Relaxed surfaces of InGa3Sb4Mg4Se4 (Pm)

Miller indices refer to the conventional cell with roughly a = 6.1 Å, b = 8.6 Å, c = 8.6 Å, beta = 90.1°. A slab's termination, or an adsorbate's site, needn't be the most stable one. Unless it was free, the lattice is the bulk crystal's, which may come from another functional.

A (001) slab (6 Ga, 2 In, 8 Mg, 8 Sb and 8 Se atoms), relaxed in r2SCAN+rVV10 with the first 14 atoms held:
32
Lattice="6.113 0 0 0 8.6282 0 0 0 29.5327" pbc="T T F"
In 0.004 0 11.543
Ga 6.102 4.314 11.547
Ga 3.057 2.192 13.588
Ga 3.057 6.437 13.588
Sb 1.498 4.314 13.706
Sb 1.621 0 13.782
Mg 5.816 0 15.831
Se 4.371 2.171 15.75
Se 4.371 6.457 15.75
Mg 5.818 4.314 15.865
Se 1.372 0 17.805
Mg 2.759 2.187 17.79
Mg 2.759 6.442 17.79
Se 1.266 4.314 17.931
Se 4.285 2.17 7.108
Se 4.285 6.458 7.108
Mg 5.388 0 7.721
Mg 5.397 4.314 7.77
Mg 2.764 2.18 9.142
Mg 2.764 6.448 9.142
Se 1.366 0 9.191
Se 1.284 4.314 9.359
Sb 4.49 2.246 11.396
Sb 4.49 6.383 11.396
Sb 4.575 2.217 19.924
Sb 4.575 6.411 19.924
Ga 0.001 4.314 20.151
In 0.107 0 20.251
Ga 2.735 2.183 21.74
Ga 2.735 6.445 21.74
Sb 1.35 4.314 22.425
Sb 1.599 0 22.653

A (001) slab (6 Ga, 2 In, 8 Mg, 8 Sb and 8 Se atoms), relaxed in r2SCAN+rVV10 with the first 15 atoms held:
32
Lattice="6.113 0 0 0 8.6282 0 0 0 29.4479" pbc="T T F"
Se 4.371 2.171 11.517
Se 4.371 6.457 11.517
Mg 5.816 0 11.598
Mg 5.818 4.314 11.632
Se 1.372 0 13.572
Mg 2.759 2.187 13.557
Mg 2.759 6.442 13.557
Se 1.266 4.314 13.698
Sb 4.516 2.247 15.75
Sb 4.516 6.381 15.75
In 0.015 0 15.89
Ga 0 4.314 15.895
Ga 3.068 2.192 17.935
Ga 3.068 6.437 17.935
Sb 1.509 4.314 18.053
Sb 4.363 2.267 6.964
Sb 4.363 6.361 6.964
In 5.789 0 7.659
Ga 5.76 4.314 7.756
Ga 3.088 2.183 9.288
Ga 3.088 6.445 9.288
Sb 1.547 4.314 9.523
Sb 1.649 0 9.565
Sb 1.617 0 18.148
Se 4.411 2.164 20.098
Se 4.411 6.464 20.098
Mg 5.863 0 20.288
Mg 5.862 4.314 20.278
Mg 2.37 2.147 21.655
Mg 2.37 6.482 21.655
Se 1.255 0 22.343
Se 1.278 4.314 22.305

A (11-1) slab (9 Ga, 3 In, 12 Mg, 12 Sb and 12 Se atoms), relaxed in r2SCAN+rVV10 with the first 16 atoms held:
48
Lattice="10.5415 0 0 -3.5513 9.9601 0 0 0 25.3868" pbc="T T F"
Mg 6.049 6.062 11.48
Mg -1.122 3.494 11.556
Se 5.144 8.507 11.586
Ga 2.729 0.965 11.682
Sb 5.363 0.978 11.66
Sb 1.684 3.363 11.661
Se -1.916 5.956 11.663
Ga 2.621 8.432 11.758
Mg 6.079 9.808 13.62
Se 8.695 2.26 13.727
Mg -1.122 7.282 13.741
Se -1.875 9.773 13.681
Ga 6.172 2.149 13.879
In 2.734 4.695 13.851
Sb 5.496 4.687 13.864
Sb 1.684 7.257 13.906
Sb -1.769 5.98 6.913
Sb 1.873 3.617 7.149
Se 5.098 1.158 7.219
Se 5.18 8.688 7.192
Mg 6.124 6.404 7.688
Mg 2.737 8.9 7.672
Ga -0.676 3.838 7.811
Ga 2.806 1.321 7.953
Mg 6.051 2.384 9.288
Se 8.654 2.323 9.363
Se 5.132 4.792 9.419
In -0.899 7.039 9.38
Mg 5.86 9.77 9.387
Ga 2.606 4.616 9.535
Sb 1.868 7.132 9.585
Sb -1.884 9.659 9.612
Se -1.844 5.92 15.833
Mg 2.493 1.006 15.903
Mg -0.942 3.451 15.941
Sb 5.304 8.345 15.89
Sb 5.292 0.917 16.023
Se 1.666 3.455 15.971
Ga 2.674 8.427 16.056
Ga 6.148 5.835 16.18
Mg -0.696 7.511 17.435
Ga 9.897 0.053 17.57
Mg 2.885 5.061 17.586
In 6.556 2.589 17.866
Se 1.741 7.296 18.037
Se -1.828 9.696 17.992
Sb 9.222 2.326 18.544
Sb 5.488 5.044 18.577

A (010) slab (6 Ga, 2 In, 8 Mg, 8 Sb and 8 Se atoms), relaxed in r2SCAN+rVV10 with the first 16 atoms held:
32
Lattice="6.113 0 0 0.011 8.5803 0 0 0 29.5295" pbc="T T F"
Sb 1.621 1.233 11.484
Mg 5.816 3.281 11.484
Se 1.372 5.255 11.484
In 0.015 7.573 11.484
Ga 3.057 1.039 13.676
Se 4.371 3.201 13.655
Mg 2.759 5.24 13.671
Sb 4.516 7.434 13.731
Sb 1.498 1.157 15.798
Mg 5.818 3.315 15.798
Se 1.266 5.381 15.798
Ga 6.113 7.578 15.798
Ga 3.057 1.039 17.921
Se 4.371 3.201 17.941
Mg 2.759 5.24 17.926
Sb 4.516 7.434 17.865
Sb 1.764 1.068 6.855
Se 1.336 5.417 7.197
Mg 0.158 3.198 7.651
Ga 0.41 7.604 7.675
Ga 2.97 1.072 9.215
Sb 4.47 7.48 9.234
Se 4.359 3.193 9.339
Mg 2.789 5.253 9.292
Sb 1.56 1.182 20.071
Mg 5.86 3.291 20.105
Se 1.355 5.305 20.096
In 5.981 7.556 20.263
Ga 3.475 1.016 21.808
Mg 3.235 5.37 21.828
Se 4.486 3.173 22.256
Sb 4.712 7.546 22.793

A (111) slab (9 Ga, 3 In, 12 Mg, 12 Sb and 12 Se atoms), relaxed in r2SCAN+rVV10 with the first 16 atoms held:
48
Lattice="10.5288 0 0 3.5428 9.9631 0 0 0 25.5617" pbc="T T F"
Mg 9.757 7.918 11.484
Se 7.03 0.409 11.606
Mg 6.415 5.386 11.614
Se 7.161 7.865 11.606
Sb 10.526 2.934 11.728
In 9.706 0.29 11.812
Ga 2.618 2.842 11.775
Sb 3.617 5.282 11.795
Mg 6.214 1.742 13.671
Se 3.618 1.663 13.777
Se 7.194 4.152 13.752
Sb 10.526 6.514 13.795
Mg 6.389 9.133 13.752
Ga 2.618 6.519 13.897
Ga 9.718 4.031 13.961
Sb 3.608 8.945 14.078
Sb 3.489 5.587 7.144
Se 7.116 0.597 7.232
Se 10.542 3.062 7.2
Sb 7.061 7.994 7.163
Mg 9.553 0.792 7.7
Mg 9.75 8.291 7.77
In 2.506 3.133 7.929
Ga 6.001 5.768 7.882
Mg 9.756 4.269 9.333
Mg 6.39 1.673 9.41
Se 7.146 4.198 9.421
Se 10.764 6.659 9.446
Ga 6.223 8.922 9.495
Sb 3.601 8.954 9.507
Ga 2.767 6.471 9.585
Sb 3.617 1.423 9.762
Se 3.626 5.348 15.871
Mg 6.247 5.342 15.932
Se 7.078 7.811 15.865
Sb 7.033 0.343 15.972
Mg 2.814 2.897 15.969
Sb 10.546 2.797 16.129
Ga 9.646 0.319 16.159
In 9.762 7.637 16.269
Mg 5.99 9.432 17.49
Ga 5.991 2.017 17.626
Mg 2.49 6.858 17.651
Ga 9.317 4.392 17.828
Se 3.627 1.654 18.059
Se 3.566 9.137 18.15
Sb 6.808 4.28 18.52
Sb 10.453 6.555 18.734
